Relaxed surfaces of Sr4CdTl3 (I4/mmm)

Miller indices refer to the conventional cell with roughly a = 5.8 Å, c = 16.3 Å. A slab's termination, or an adsorbate's site, needn't be the most stable one. Unless it was free, the lattice is the bulk crystal's, which may come from another functional.

A (114) slab (8 Cd, 32 Sr and 24 Tl atoms), relaxed in r2SCAN+rVV10:
64
Lattice="8.0514 0 0 0 22.7741 0 0 0 23.9657" pbc="T T F"
Sr 2.008 8.578 7.526
Sr 6.043 8.578 7.526
Sr 2.017 19.965 7.526
Sr 6.034 19.965 7.526
Sr 2.003 2.852 7.63
Sr 6.048 2.852 7.63
Sr 2.022 14.239 7.63
Sr 6.029 14.239 7.63
Tl 0 5.762 7.849
Tl 4.026 17.149 7.849
Tl 4.026 0.02 7.888
Cd 4.026 5.714 7.94
Tl 0 11.407 7.888
Tl 4.026 11.371 7.867
Cd 0 17.101 7.94
Tl 0 22.758 7.867
Cd 0 2.834 10.344
Tl 4.026 2.82 10.347
Tl 0 8.538 10.31
Tl 4.026 8.557 10.301
Tl 0 14.207 10.347
Cd 4.026 14.221 10.344
Tl 0 19.944 10.301
Tl 4.026 19.925 10.31
Sr 2.003 0.004 10.687
Sr 6.048 0.004 10.687
Sr 2.015 5.69 10.659
Sr 6.036 5.69 10.659
Sr 2.023 11.392 10.687
Sr 6.029 11.392 10.687
Sr 2.01 17.077 10.659
Sr 6.041 17.077 10.659
Sr 2.023 2.844 13.278
Sr 6.029 2.844 13.278
Sr 2.015 8.546 13.307
Sr 6.036 8.546 13.307
Sr 2.003 14.231 13.278
Sr 6.048 14.231 13.278
Sr 2.01 19.933 13.307
Sr 6.041 19.933 13.307
Tl 0 0.029 13.619
Cd 4.026 0.015 13.621
Cd 0 11.402 13.621
Tl 4.026 11.416 13.619
Tl 0 5.698 13.655
Tl 4.026 5.679 13.665
Tl 0 17.066 13.665
Tl 4.026 17.085 13.655
Cd 4.026 8.522 16.025
Cd 0 19.909 16.025
Tl 0 2.829 16.078
Tl 4.026 2.865 16.099
Tl 0 8.474 16.117
Tl 4.026 14.216 16.078
Tl 0 14.252 16.099
Tl 4.026 19.861 16.117
Sr 2.003 11.384 16.336
Sr 6.048 11.384 16.336
Sr 2.022 22.771 16.336
Sr 6.029 22.771 16.336
Sr 2.008 5.657 16.44
Sr 6.043 5.657 16.44
Sr 2.017 17.045 16.44
Sr 6.034 17.045 16.44

A (100) slab (4 Cd, 16 Sr and 12 Tl atoms), relaxed in r2SCAN+rVV10:
32
Lattice="5.6932 0 0 0 16.1045 0 0 0 23.9398" pbc="T T F"
Sr 2.847 2.017 7.617
Sr 2.847 6.069 7.574
Sr 2.847 10.035 7.574
Sr 2.847 14.088 7.617
Cd 0 0 7.946
Tl 0 4.038 7.89
Tl 0 8.052 7.857
Tl 0 12.066 7.89
Tl 2.847 0 10.349
Tl 2.847 4.038 10.328
Cd 2.847 8.052 10.31
Tl 2.847 12.067 10.328
Sr 0 1.998 10.663
Sr 0 6.062 10.669
Sr 0 10.042 10.669
Sr 0 14.107 10.663
Sr 2.847 1.99 13.271
Sr 2.847 6.054 13.277
Sr 2.847 10.05 13.277
Sr 2.847 14.114 13.271
Cd 0 0 13.63
Tl 0 4.014 13.612
Tl 0 8.052 13.59
Tl 0 12.09 13.612
Cd 2.847 8.052 15.994
Tl 2.847 0 16.083
Tl 2.847 4.014 16.05
Tl 2.847 12.09 16.05
Sr 0 6.035 16.322
Sr 0 10.069 16.322
Sr 0 1.983 16.366
Sr 0 14.121 16.366

A (101) slab (4 Cd, 16 Sr and 12 Tl atoms), relaxed in r2SCAN+rVV10:
32
Lattice="5.6932 0 0 0 17.0812 0 0 0 26.1354" pbc="T T F"
Cd 0 0.128 8.188
Sr 2.847 1.902 8.285
Sr 0 10.194 8.392
Tl 2.847 12.209 9.104
Tl 0 3.733 9.178
Sr 2.847 5.874 9.576
Sr 0 14.191 9.631
Tl 2.847 16.096 10.099
Tl 0 7.573 10.5
Sr 0 0.915 11.239
Sr 2.847 9.5 11.202
Tl 2.847 2.968 11.48
Tl 0 11.384 11.54
Sr 2.847 13.334 12.341
Sr 0 4.758 12.458
Cd 2.847 6.654 12.974
Cd 0 15.172 13.161
Sr 2.847 17.069 13.678
Sr 0 8.492 13.794
Tl 2.847 10.442 14.596
Tl 0 1.777 14.655
Sr 2.847 3.83 14.896
Sr 0 12.327 14.933
Tl 2.847 14.253 15.636
Tl 0 5.731 16.036
Sr 2.847 7.635 16.504
Sr 0 15.952 16.56
Tl 2.847 1.013 16.957
Tl 0 9.617 17.032
Sr 2.847 11.633 17.744
Sr 0 2.844 17.85
Cd 2.847 4.617 17.948
